Relaxed surfaces of CuGa7Ni16Al8 (Cmm2)

Miller indices refer to the conventional cell with roughly a = 8.1 Å, b = 11.5 Å, c = 8.1 Å. A slab's termination, or an adsorbate's site, needn't be the most stable one. Unless it was free, the lattice is the bulk crystal's, which may come from another functional.

A (001) slab (16 Al, 2 Cu, 14 Ga and 32 Ni atoms), relaxed in r2SCAN with the first 32 atoms held:
64
Lattice="7.0285 0 0 -2.3777 6.6141 0 0 0 28.3313" pbc="T T F"
Ga 4.778 1.582 5.686
Ga 2.325 3.307 5.746
Ga -0.127 5.032 5.686
Cu 0 0 5.88
Ni 2.436 0.843 5.937
Ni -0.031 2.578 5.937
Ni 4.682 4.036 5.937
Ni 2.214 5.771 5.937
Al 1.157 1.646 7.803
Al 3.493 4.968 7.803
Al 3.514 0 7.88
Ni 5.847 0.831 7.9
Ni 3.514 2.471 7.884
Al -1.189 3.307 7.88
Ni 1.137 4.143 7.884
Ni -1.196 5.783 7.9
Al 0 0 9.868
Ni 2.325 0.84 9.864
Al 4.673 1.656 9.866
Ni 0.004 2.472 9.864
Al 2.325 3.307 9.862
Ni 4.647 4.142 9.864
Al -0.023 4.958 9.866
Ni 2.326 5.774 9.864
Ga 3.514 0 11.858
Ni 5.837 0.838 11.876
Ga 1.14 1.621 11.92
Ni 3.495 2.484 11.905
Ga -1.189 3.307 11.858
Ni 1.155 4.13 11.905
Ga 3.511 4.993 11.92
Ni -1.186 5.776 11.876
Ni 2.391 0.844 13.917
Ni -0.014 2.535 13.917
Ga 2.325 3.307 13.942
Ni 4.665 4.079 13.917
Ni 2.26 5.77 13.917
Cu 0 0 13.954
Ga 4.742 1.608 13.951
Ga -0.091 5.006 13.951
Al 1.142 1.624 15.905
Ni 3.5 2.481 15.948
Ni 1.151 4.133 15.948
Al 3.509 4.99 15.905
Al 3.514 0 15.955
Ni 5.844 0.833 16.005
Al -1.189 3.307 15.955
Ni -1.193 5.781 16.005
Ni 2.331 0.833 17.921
Ni -0.005 2.475 17.921
Ni 4.655 4.139 17.921
Ni 2.32 5.781 17.921
Al 0 0 17.99
Al 4.674 1.656 17.979
Al 2.325 3.307 17.956
Al -0.023 4.959 17.979
Ni 5.85 0.829 19.909
Ni 3.495 2.485 19.893
Ni 1.156 4.129 19.893
Ni -1.199 5.785 19.909
Ga 3.514 0 20.091
Ga 1.163 1.654 20.101
Ga -1.189 3.307 20.091
Ga 3.488 4.96 20.101

A (001) slab with H added as an adsorbate (16 Al, 2 Cu, 14 Ga, 1 H and 32 Ni atoms), relaxed in r2SCAN with the first 32 atoms held:
65
Lattice="7.0285 0 0 -2.3777 6.6141 0 0 0 28.3313" pbc="T T F"
Ga 3.514 0 5.743
Ga 1.163 1.654 5.732
Ga -1.189 3.307 5.743
Ga 3.488 4.96 5.732
Ni 5.852 0.827 5.929
Ni 3.496 2.484 5.941
Ni 1.154 4.13 5.941
Ni -1.202 5.787 5.929
Al 0 0 7.853
Ni 2.331 0.834 7.909
Al 4.676 1.654 7.859
Ni -0.003 2.475 7.909
Al 2.325 3.307 7.877
Ni 4.654 4.139 7.909
Al -0.026 4.96 7.859
Ni 2.32 5.78 7.909
Ni 5.843 0.833 9.848
Ni -1.192 5.781 9.848
Al 3.514 0 9.871
Al 1.144 1.626 9.924
Ni 3.501 2.48 9.887
Al -1.189 3.307 9.871
Ni 1.15 4.134 9.887
Al 3.507 4.988 9.924
Cu 0 0 11.884
Ni 2.39 0.843 11.92
Ga 4.736 1.612 11.884
Ni -0.015 2.534 11.92
Ga 2.325 3.307 11.888
Ni 4.666 4.08 11.92
Ga -0.086 5.002 11.884
Ni 2.261 5.771 11.92
Ga 1.137 1.617 13.921
Ni 3.493 2.484 13.938
Ni 1.156 4.127 13.938
Ga 3.51 4.992 13.909
Ga 3.503 0.004 13.978
Ni 5.829 0.835 13.961
Ga -1.181 3.298 13.978
Ni -1.187 5.768 13.961
Al 0.001 0.001 15.958
Ni 2.322 0.848 16.012
Al 4.675 1.655 15.971
Ni 0.012 2.472 16.012
Al 2.324 3.305 15.975
Ni 4.651 4.136 15.965
Al -0.024 4.959 15.971
Ni 2.319 5.776 15.965
Ni 5.854 0.836 17.926
Ni -1.194 5.792 17.926
Ni 3.499 2.469 17.97
Al 5.81 3.326 17.98
Ni 1.14 4.128 17.97
Al 3.493 4.967 17.975
Al 1.164 6.592 17.98
Al 1.143 1.626 18.083
Ni 2.484 0.769 19.915
Ni -0.116 2.598 19.915
Cu 0.018 0.025 19.98
Ni 4.535 4.092 19.953
Ni 2.317 5.652 19.953
Ga 4.759 1.56 20.134
Ga 2.248 3.197 20.095
Ga -0.142 5.006 20.134
H 3.762 5.35 20.793

A (001) slab with H added as an adsorbate (16 Al, 2 Cu, 14 Ga, 1 H and 32 Ni atoms), relaxed in r2SCAN with the first 32 atoms held:
65
Lattice="7.0285 0 0 -2.3777 6.6141 0 0 0 28.3313" pbc="T T F"
Ga 3.514 0 5.743
Ga 1.163 1.654 5.732
Ga -1.189 3.307 5.743
Ga 3.488 4.96 5.732
Ni 5.852 0.827 5.929
Ni 3.496 2.484 5.941
Ni 1.154 4.13 5.941
Ni -1.202 5.787 5.929
Al 0 0 7.853
Ni 2.331 0.834 7.909
Al 4.676 1.654 7.859
Ni -0.003 2.475 7.909
Al 2.325 3.307 7.877
Ni 4.654 4.139 7.909
Al -0.026 4.96 7.859
Ni 2.32 5.78 7.909
Ni 5.843 0.833 9.848
Ni -1.192 5.781 9.848
Al 3.514 0 9.871
Al 1.144 1.626 9.924
Ni 3.501 2.48 9.887
Al -1.189 3.307 9.871
Ni 1.15 4.134 9.887
Al 3.507 4.988 9.924
Cu 0 0 11.884
Ni 2.39 0.843 11.92
Ga 4.736 1.612 11.884
Ni -0.015 2.534 11.92
Ga 2.325 3.307 11.888
Ni 4.666 4.08 11.92
Ga -0.086 5.002 11.884
Ni 2.261 5.771 11.92
Ga 1.144 1.617 13.914
Ni 3.49 2.493 13.935
Ni 1.163 4.124 13.93
Ga 3.51 5.001 13.914
Ga 3.516 0.002 13.982
Ni 5.838 0.844 13.965
Ga -1.188 3.309 13.978
Ni -1.184 5.774 13.961
Al 0.003 0.003 15.972
Ni 2.326 0.843 15.996
Al 4.677 1.66 15.962
Ni 0.019 2.467 15.977
Al 2.327 3.311 15.99
Ni 4.635 4.153 15.977
Al -0.021 4.961 15.959
Ni 2.331 5.778 15.997
Ni 5.848 0.841 17.941
Al -1.185 3.311 17.93
Ni -1.185 5.781 17.936
Al 3.519 0.006 17.965
Ni 3.529 2.474 17.973
Ni 1.127 4.152 17.968
Al 1.155 1.657 18.051
Al 3.505 4.967 18.056
Cu 0.001 -0.001 19.947
Ni 2.424 0.875 19.917
Ni -0.085 2.62 19.941
Ni 4.731 3.975 19.943
Ni 2.226 5.745 19.918
Ga 4.756 1.516 20.121
Ga 2.325 3.31 20.105
Ga -0.102 5.107 20.114
H -1.075 3.489 20.957

A (001) slab with H added as an adsorbate (16 Al, 2 Cu, 14 Ga, 1 H and 32 Ni atoms), relaxed in r2SCAN with the first 32 atoms held:
65
Lattice="7.0285 0 0 -2.3777 6.6141 0 0 0 28.3313" pbc="T T F"
Ga 4.778 1.582 5.686
Ga 2.325 3.307 5.746
Ga -0.127 5.032 5.686
Cu 0 0 5.88
Ni 2.436 0.843 5.937
Ni -0.031 2.578 5.937
Ni 4.682 4.036 5.937
Ni 2.214 5.771 5.937
Al 1.157 1.646 7.803
Al 3.493 4.968 7.803
Al 3.514 0 7.88
Ni 5.847 0.831 7.9
Ni 3.514 2.471 7.884
Al -1.189 3.307 7.88
Ni 1.137 4.143 7.884
Ni -1.196 5.783 7.9
Al 0 0 9.868
Ni 2.325 0.84 9.864
Al 4.673 1.656 9.866
Ni 0.004 2.472 9.864
Al 2.325 3.307 9.862
Ni 4.647 4.142 9.864
Al -0.023 4.958 9.866
Ni 2.326 5.774 9.864
Ga 3.514 0 11.858
Ni 5.837 0.838 11.876
Ga 1.14 1.621 11.92
Ni 3.495 2.484 11.905
Ga -1.189 3.307 11.858
Ni 1.155 4.13 11.905
Ga 3.511 4.993 11.92
Ni -1.186 5.776 11.876
Ni 2.394 0.844 13.921
Ga 4.738 1.616 13.949
Ni -0.015 2.539 13.922
Ga 2.328 3.309 13.946
Ni 4.671 4.086 13.916
Ga -0.081 5.005 13.949
Ni 2.264 5.777 13.916
Cu 0.003 0.005 13.955
Al 1.14 1.621 15.909
Al 3.51 4.991 15.904
Ni 5.831 0.841 15.993
Ni 3.494 2.485 15.956
Al -1.189 3.306 15.966
Ni 1.158 4.128 15.957
Ni -1.181 5.772 15.993
Al 1.137 6.613 15.966
Ni 2.328 0.83 17.947
Ni -0.005 2.471 17.946
Ni 4.645 4.137 17.938
Ni 2.322 5.77 17.939
Al 4.649 6.611 17.944
Al 4.687 1.64 17.986
Al 2.322 3.299 17.967
Al -0.042 4.965 17.987
Ni 5.946 0.778 19.95
Ni 3.557 2.442 19.906
Ni 1.101 4.168 19.903
Ni -1.278 5.857 19.95
Ga 1.219 1.729 20.07
Ga -1.186 3.306 20.102
Ga 3.428 4.871 20.06
Ga 1.139 6.613 20.102
H 4.471 6.357 20.91

A (001) slab with Cl added as an adsorbate (16 Al, 1 Cl, 2 Cu, 14 Ga and 32 Ni atoms), relaxed in r2SCAN with the first 32 atoms held:
65
Lattice="7.0285 0 0 -2.3777 6.6141 0 0 0 28.3313" pbc="T T F"
Ga 3.514 0 5.743
Ga 1.163 1.654 5.732
Ga -1.189 3.307 5.743
Ga 3.488 4.96 5.732
Ni 5.852 0.827 5.929
Ni 3.496 2.484 5.941
Ni 1.154 4.13 5.941
Ni -1.202 5.787 5.929
Al 0 0 7.853
Ni 2.331 0.834 7.909
Al 4.676 1.654 7.859
Ni -0.003 2.475 7.909
Al 2.325 3.307 7.877
Ni 4.654 4.139 7.909
Al -0.026 4.96 7.859
Ni 2.32 5.78 7.909
Ni 5.843 0.833 9.848
Ni -1.192 5.781 9.848
Al 3.514 0 9.871
Al 1.144 1.626 9.924
Ni 3.501 2.48 9.887
Al -1.189 3.307 9.871
Ni 1.15 4.134 9.887
Al 3.507 4.988 9.924
Cu 0 0 11.884
Ni 2.39 0.843 11.92
Ga 4.736 1.612 11.884
Ni -0.015 2.534 11.92
Ga 2.325 3.307 11.888
Ni 4.666 4.08 11.92
Ga -0.086 5.002 11.884
Ni 2.261 5.771 11.92
Ga 1.128 1.604 13.908
Ni 3.487 2.471 13.941
Ni 1.145 4.118 13.941
Ga 3.5 4.978 13.922
Ni 5.825 0.828 13.955
Ga 5.822 3.297 13.979
Ni -1.191 5.762 13.955
Ga 1.133 6.594 13.979
Ni 2.3 0.801 15.965
Al 4.653 1.614 15.974
Ni -0.024 2.435 15.965
Al 2.298 3.268 15.972
Ni 4.61 4.101 16.006
Al -0.055 4.924 15.974
Ni 2.3 5.726 16.006
Al 4.625 6.577 15.958
Ni 5.812 0.773 17.936
Ni -1.239 5.73 17.936
Al 1.122 1.596 17.997
Ni 3.474 2.445 17.969
Al 5.852 3.238 17.975
Ni 1.126 4.097 17.969
Al 1.067 6.602 17.975
Al 3.483 4.954 18.06
Ni 4.759 3.993 19.898
Ni 2.147 5.829 19.898
Ni 2.36 0.957 19.984
Ni 0.103 2.544 19.984
Ga 2.414 3.433 20.046
Cu 4.587 6.524 19.977
Ga 4.757 1.599 20.088
Ga -0.105 5.018 20.088
Cl 0.841 1.196 21.759

A (001) slab with Cl added as an adsorbate (16 Al, 1 Cl, 2 Cu, 14 Ga and 32 Ni atoms), relaxed in r2SCAN with the first 32 atoms held:
65
Lattice="7.0285 0 0 -2.3777 6.6141 0 0 0 28.3313" pbc="T T F"
Ga 3.514 0 5.743
Ga 1.163 1.654 5.732
Ga -1.189 3.307 5.743
Ga 3.488 4.96 5.732
Ni 5.852 0.827 5.929
Ni 3.496 2.484 5.941
Ni 1.154 4.13 5.941
Ni -1.202 5.787 5.929
Al 0 0 7.853
Ni 2.331 0.834 7.909
Al 4.676 1.654 7.859
Ni -0.003 2.475 7.909
Al 2.325 3.307 7.877
Ni 4.654 4.139 7.909
Al -0.026 4.96 7.859
Ni 2.32 5.78 7.909
Ni 5.843 0.833 9.848
Ni -1.192 5.781 9.848
Al 3.514 0 9.871
Al 1.144 1.626 9.924
Ni 3.501 2.48 9.887
Al -1.189 3.307 9.871
Ni 1.15 4.134 9.887
Al 3.507 4.988 9.924
Cu 0 0 11.884
Ni 2.39 0.843 11.92
Ga 4.736 1.612 11.884
Ni -0.015 2.534 11.92
Ga 2.325 3.307 11.888
Ni 4.666 4.08 11.92
Ga -0.086 5.002 11.884
Ni 2.261 5.771 11.92
Ga 1.141 1.622 13.915
Ni 3.491 2.494 13.929
Ni 1.168 4.129 13.937
Ga 3.513 5 13.915
Ga 3.515 0.003 13.984
Ni 5.837 0.846 13.955
Ga -1.186 3.31 13.979
Ni -1.183 5.779 13.962
Al 7.021 0.001 15.965
Ni 2.314 0.84 15.99
Al 4.673 1.654 15.961
Ni 0.008 2.47 15.983
Al 2.326 3.301 15.992
Ni 4.641 4.142 15.981
Al -0.029 4.953 15.962
Ni 2.327 5.766 15.989
Ni 5.829 0.817 17.94
Ni -1.207 5.778 17.936
Al 1.124 6.6 17.939
Ni 3.524 2.452 17.983
Al 5.834 3.295 17.962
Ni 1.12 4.134 17.979
Al 3.506 4.944 18.041
Al 1.128 1.656 18.05
Cu 0.004 0.016 19.938
Ni 2.417 0.884 19.893
Ni 2.24 5.732 19.888
Ni -0.013 2.666 19.972
Ni 4.724 4.062 19.953
Ga 4.731 1.474 20.075
Ga 2.345 3.313 20.086
Ga -0.081 5.137 20.064
Cl 5.649 2.907 21.88

A (001) slab with Cl added as an adsorbate (16 Al, 1 Cl, 2 Cu, 14 Ga and 32 Ni atoms), relaxed in r2SCAN with the first 32 atoms held:
65
Lattice="7.0285 0 0 -2.3777 6.6141 0 0 0 28.3313" pbc="T T F"
Ga 3.514 0 5.743
Ga 1.163 1.654 5.732
Ga -1.189 3.307 5.743
Ga 3.488 4.96 5.732
Ni 5.852 0.827 5.929
Ni 3.496 2.484 5.941
Ni 1.154 4.13 5.941
Ni -1.202 5.787 5.929
Al 0 0 7.853
Ni 2.331 0.834 7.909
Al 4.676 1.654 7.859
Ni -0.003 2.475 7.909
Al 2.325 3.307 7.877
Ni 4.654 4.139 7.909
Al -0.026 4.96 7.859
Ni 2.32 5.78 7.909
Ni 5.843 0.833 9.848
Ni -1.192 5.781 9.848
Al 3.514 0 9.871
Al 1.144 1.626 9.924
Ni 3.501 2.48 9.887
Al -1.189 3.307 9.871
Ni 1.15 4.134 9.887
Al 3.507 4.988 9.924
Cu 0 0 11.884
Ni 2.39 0.843 11.92
Ga 4.736 1.612 11.884
Ni -0.015 2.534 11.92
Ga 2.325 3.307 11.888
Ni 4.666 4.08 11.92
Ga -0.086 5.002 11.884
Ni 2.261 5.771 11.92
Ga 1.139 1.619 13.911
Ni 3.491 2.487 13.939
Ni 1.151 4.133 13.927
Ga 3.513 4.995 13.911
Ga 3.514 0.002 13.976
Ni 5.838 0.837 13.966
Ga 5.838 3.307 13.976
Ni -1.183 5.774 13.972
Al 7.025 0.003 15.983
Ni 2.319 0.839 15.985
Al 4.68 1.651 15.97
Ni 0.001 2.46 15.973
Al 2.315 3.314 15.962
Ni 4.646 4.148 15.985
Al -0.025 4.96 15.977
Ni 2.336 5.781 15.973
Ni 3.484 2.492 17.916
Ni 5.83 0.843 17.995
Al 1.144 1.64 18.03
Al -1.177 3.307 17.956
Ni 1.154 4.13 17.955
Al 3.495 4.983 18.03
Ni -1.202 5.787 17.968
Al 1.141 6.603 17.956
Ni 2.445 0.835 19.885
Ni -0.032 2.561 19.913
Ni 4.692 4.031 19.885
Ni 2.23 5.778 19.913
Cu -2.3 6.559 20.012
Ga 4.687 1.646 20.121
Ga 2.324 3.308 20.084
Ga -0.095 5.009 20.135
Cl 6.131 0.631 21.955
